Relaxed structures: Pa-3 MgSe2(110) on P63/mmc MoTe2(0001)

2 cells of MgSe2(110) on 11 of MoTe2(0001), with [1-10] along [5-4-10]; the film is strained by +4.3% and −2.2% in the plane and −0.4% along its normal. The learned potential PET-MAD placed the film on the substrate, for up to three pairs of terminations. DFT then relaxed up to 6 Å on each side of the interface, with the rest of the substrate held and the rest of the film rigid, and the same atoms of each slab alone.

The interface (32 Mg, 44 Mo, 64 Se and 88 Te atoms), relaxed in r2SCAN+rVV10:
228
Lattice="-1.7729 9.2123 0 -12.4104 -3.0708 0 0 0 60.48" pbc="T T F"
Te -10.642 -2.047 7.564
Te -12.415 1.024 7.564
Te -8.87 1.024 7.564
Te -5.324 1.024 7.564
Te -1.778 1.024 7.564
Te -10.642 4.094 7.564
Te -7.097 4.094 7.564
Te -3.551 4.094 7.564
Te -8.87 7.165 7.564
Te -5.324 7.165 7.564
Te -1.778 7.165 7.564
Mo -12.417 -1.023 9.353
Mo -8.872 -1.023 9.353
Mo -5.326 -1.023 9.353
Mo -10.644 2.048 9.353
Mo -7.099 2.048 9.353
Mo -3.553 2.048 9.353
Mo -12.417 5.119 9.353
Mo -8.872 5.119 9.353
Mo -5.326 5.119 9.353
Mo -1.78 5.119 9.353
Mo -3.553 8.19 9.353
Te -10.643 -2.047 11.147
Te -12.416 1.024 11.147
Te -8.87 1.023 11.147
Te -5.325 1.024 11.147
Te -1.779 1.024 11.147
Te -10.643 4.094 11.147
Te -7.098 4.094 11.147
Te -3.552 4.094 11.147
Te -8.87 7.165 11.147
Te -5.325 7.165 11.147
Te -1.779 7.165 11.147
Te -12.41 -1.024 14.625
Te -8.865 -1.024 14.625
Te -5.319 -1.024 14.625
Te -10.637 2.047 14.625
Te -7.092 2.047 14.625
Te -3.546 2.047 14.625
Te -12.41 5.118 14.625
Te -8.865 5.118 14.625
Te -5.319 5.118 14.625
Te -1.773 5.118 14.625
Te -3.546 8.189 14.625
Mo -10.637 -2.047 16.42
Mo -12.41 1.024 16.42
Mo -8.865 1.024 16.42
Mo -5.319 1.024 16.42
Mo -1.773 1.024 16.42
Mo -10.637 4.094 16.42
Mo -7.092 4.094 16.42
Mo -3.546 4.094 16.42
Mo -8.865 7.165 16.42
Mo -5.319 7.165 16.42
Mo -1.773 7.165 16.42
Te -12.41 -1.024 18.216
Te -8.865 -1.024 18.216
Te -5.319 -1.024 18.216
Te -10.637 2.047 18.216
Te -7.092 2.047 18.216
Te -3.546 2.047 18.216
Te -12.41 5.118 18.216
Te -8.865 5.118 18.216
Te -5.319 5.118 18.216
Te -1.773 5.118 18.216
Te -3.546 8.189 18.216
Te -10.637 -2.047 21.745
Te -12.41 1.024 21.745
Te -8.865 1.024 21.745
Te -5.319 1.024 21.745
Te -1.773 1.024 21.745
Te -10.637 4.094 21.745
Te -7.092 4.094 21.745
Te -3.546 4.094 21.745
Te -8.865 7.165 21.745
Te -5.319 7.165 21.745
Te -1.773 7.165 21.745
Mo -12.41 -1.024 23.54
Mo -8.865 -1.024 23.54
Mo -5.319 -1.024 23.54
Mo -10.637 2.047 23.54
Mo -7.092 2.047 23.54
Mo -3.546 2.047 23.54
Mo -12.41 5.118 23.54
Mo -8.865 5.118 23.54
Mo -5.319 5.118 23.54
Mo -1.773 5.118 23.54
Mo -3.546 8.189 23.54
Te -10.637 -2.047 25.335
Te -12.41 1.024 25.335
Te -8.865 1.024 25.335
Te -5.319 1.024 25.335
Te -1.773 1.024 25.335
Te -10.637 4.094 25.335
Te -7.092 4.094 25.335
Te -3.546 4.094 25.335
Te -8.865 7.165 25.335
Te -5.319 7.165 25.335
Te -1.773 7.165 25.335
Te -12.411 -0.995 28.814
Te -8.854 -1.005 28.832
Te -5.337 -0.999 28.821
Te -3.549 2.037 28.793
Te -10.629 2.076 28.839
Te -7.094 2.065 28.82
Te -12.411 5.143 28.824
Te -5.326 5.131 28.811
Te -1.755 5.145 28.799
Te -8.868 5.15 28.829
Te -3.531 8.204 28.799
Mo -10.642 -2.018 30.608
Mo -8.85 1.039 30.622
Mo -5.323 1.048 30.619
Mo -1.778 1.029 30.597
Mo -12.421 1.053 30.618
Mo -10.64 4.138 30.623
Mo -7.109 4.105 30.618
Mo -3.52 4.085 30.564
Mo -8.861 7.183 30.642
Mo -5.314 7.207 30.585
Mo -1.776 7.182 30.619
Te -5.276 5.136 32.313
Te -12.428 -1.008 32.382
Te -8.877 -1.003 32.425
Te -5.295 -1 32.411
Te -10.633 2.081 32.393
Te -7.091 2.07 32.42
Te -3.534 2.064 32.401
Te -8.865 5.133 32.434
Te -1.804 5.12 32.394
Te -12.418 5.162 32.413
Te -3.556 8.204 32.402
Se -6.197 4.661 35.007
Se -12.115 2.609 35.086
Se -6.74 -1.27 35.949
Se -11.962 -0.575 35.913
Se -0.482 0.248 35.905
Se -5.7 0.899 35.9
Mg -9.369 -0.964 36.321
Mg -3.985 5.171 36.274
Mg -3.106 0.478 36.359
Mg -10.169 3.658 36.417
Se -1.437 5.783 36.82
Se -7.679 4.239 36.951
Se -11.344 5.811 37.308
Se -5.123 7.269 37.315
Mg -12.823 0.582 38.19
Mg -6.6 2.09 38.168
Mg -13.846 5.187 38.155
Mg -7.649 6.699 38.184
Se -8.847 0.607 38.327
Se -2.624 2.119 38.328
Se -4.418 3.668 38.376
Se -10.642 2.144 38.495
Se -10.026 6.1 39.276
Se -3.79 7.625 39.269
Se -11.776 -1.597 39.545
Se -5.561 -0.07 39.55
Se -7.525 3.309 40.537
Se -12.876 4.003 40.498
Se -1.337 4.848 40.533
Se -6.665 5.537 40.517
Mg -9.332 -0.95 40.565
Mg -3.12 0.578 40.571
Mg -10.187 3.677 40.629
Mg -3.991 5.207 40.595
Se -6.863 -0.309 41.532
Se -0.658 1.226 41.532
Se -10.412 1.226 41.842
Se -4.206 2.761 41.842
Mg -12.85 0.588 42.817
Mg -6.645 2.123 42.817
Mg -13.736 5.196 42.819
Se -9.747 5.167 42.822
Mg -7.531 6.731 42.819
Se -3.542 6.702 42.822
Se -11.516 6.757 42.82
Se -5.311 8.292 42.82
Se -9.082 1.485 43.8
Se -2.876 3.021 43.8
Se -12.628 3.021 44.106
Se -6.423 4.556 44.106
Se -6.655 -1.286 45.086
Mg -9.303 -0.949 45.087
Se -11.951 -0.606 45.086
Se -0.45 0.25 45.086
Mg -3.098 0.586 45.087
Se -5.746 0.929 45.086
Mg -10.191 3.659 45.091
Mg -3.986 5.195 45.091
Se -7.75 4.297 46.066
Se -1.545 5.832 46.066
Se -11.298 5.832 46.376
Se -5.093 7.368 46.376
Mg -12.849 0.59 47.354
Se -8.861 0.561 47.356
Mg -6.644 2.125 47.354
Se -2.655 2.096 47.356
Se -10.63 2.151 47.354
Se -4.425 3.686 47.354
Mg -13.737 5.194 47.351
Mg -7.531 6.73 47.351
Se -9.993 6.09 48.362
Se -3.788 7.625 48.362
Se -11.778 -1.6 48.575
Se -5.573 -0.065 48.575
Se -7.539 3.345 49.53
Se -1.334 4.881 49.53
Se -12.769 3.981 49.577
Se -6.563 5.517 49.577
Mg -9.423 -0.98 49.681
Mg -3.218 0.555 49.681
Mg -10.153 3.707 49.752
Mg -3.948 5.242 49.752
Se -6.958 -0.194 50.547
Se -0.753 1.341 50.547
Se -10.313 1.299 51.109
Se -4.108 2.834 51.109
Mg -13.88 5.318 51.479
Mg -7.674 6.853 51.479
Mg -12.867 0.582 51.621
Mg -6.662 2.117 51.621
Se -11.648 6.698 51.899
Se -5.443 8.234 51.899
Se -9.735 5.255 51.955
Se -3.53 6.79 51.955
Se -8.78 1.434 52.947
Se -2.575 2.97 52.947

The strained slab of Pa-3 MgSe2(110) alone (32 Mg and 64 Se atoms), relaxed in r2SCAN+rVV10:
96
Lattice="-1.7729 9.2123 0 -12.4104 -3.0708 0 0 0 32" pbc="T T F"
Se -12.331 2.937 7.014
Se -6.126 4.473 7.014
Se -11.946 -0.618 7.905
Se -5.741 0.917 7.905
Se -6.755 -1.279 7.973
Se -0.55 0.257 7.973
Mg -10.261 3.625 8.384
Mg -4.055 5.16 8.384
Mg -9.374 -1.021 8.458
Mg -3.169 0.514 8.459
Se -7.655 4.252 8.849
Se -1.449 5.787 8.849
Se -11.348 5.761 9.377
Se -5.142 7.296 9.377
Mg -12.805 0.565 10.172
Mg -6.599 2.1 10.172
Mg -13.868 5.187 10.201
Mg -7.663 6.722 10.201
Se -8.837 0.609 10.391
Se -2.631 2.144 10.391
Se -10.639 2.144 10.484
Se -4.434 3.679 10.485
Se -10.01 6.088 11.327
Se -3.804 7.623 11.327
Se -11.772 -1.597 11.584
Se -5.567 -0.062 11.584
Se -7.535 3.31 12.548
Se -12.88 4.004 12.54
Se -1.329 4.845 12.548
Se -6.675 5.54 12.54
Mg -9.332 -0.955 12.616
Mg -3.127 0.58 12.616
Mg -10.196 3.674 12.66
Mg -3.991 5.21 12.66
Se -6.868 -0.309 13.566
Se -0.663 1.226 13.566
Se -10.416 1.226 13.875
Se -4.211 2.762 13.875
Mg -12.855 0.588 14.85
Mg -6.65 2.124 14.85
Mg -13.74 5.196 14.853
Se -9.752 5.167 14.855
Mg -7.535 6.732 14.853
Se -3.546 6.703 14.855
Se -11.521 6.757 14.853
Se -5.316 8.293 14.853
Se -9.086 1.486 15.833
Se -2.881 3.021 15.833
Se -12.633 3.021 16.14
Se -6.427 4.557 16.14
Se -6.659 -1.285 17.12
Mg -9.307 -0.949 17.121
Se -11.955 -0.606 17.119
Se -0.454 0.25 17.12
Mg -3.102 0.586 17.121
Se -5.75 0.93 17.119
Mg -10.195 3.66 17.124
Mg -3.99 5.195 17.124
Se -7.754 4.297 18.1
Se -1.549 5.833 18.1
Se -11.303 5.833 18.409
Se -5.098 7.368 18.409
Mg -12.854 0.59 19.387
Se -8.865 0.561 19.39
Mg -6.649 2.126 19.387
Se -2.66 2.096 19.39
Se -10.634 2.151 19.387
Se -4.429 3.687 19.387
Mg -13.741 5.194 19.384
Mg -7.536 6.73 19.384
Se -9.997 6.09 20.396
Se -3.792 7.626 20.396
Se -11.783 -1.6 20.608
Se -5.578 -0.064 20.608
Se -7.543 3.346 21.563
Se -12.773 3.982 21.611
Se -1.338 4.881 21.563
Se -6.568 5.517 21.611
Mg -9.427 -0.98 21.715
Mg -3.222 0.556 21.715
Mg -10.158 3.707 21.786
Mg -3.953 5.243 21.786
Se -6.963 -0.194 22.581
Se -0.757 1.341 22.581
Se -10.318 1.299 23.142
Se -4.112 2.835 23.142
Mg -13.884 5.318 23.513
Mg -7.679 6.854 23.513
Mg -12.872 0.582 23.654
Mg -6.667 2.117 23.654
Se -11.653 6.699 23.932
Se -5.447 8.234 23.932
Se -9.739 5.255 23.989
Se -3.534 6.79 23.989
Se -8.785 1.435 24.98
Se -2.58 2.97 24.98
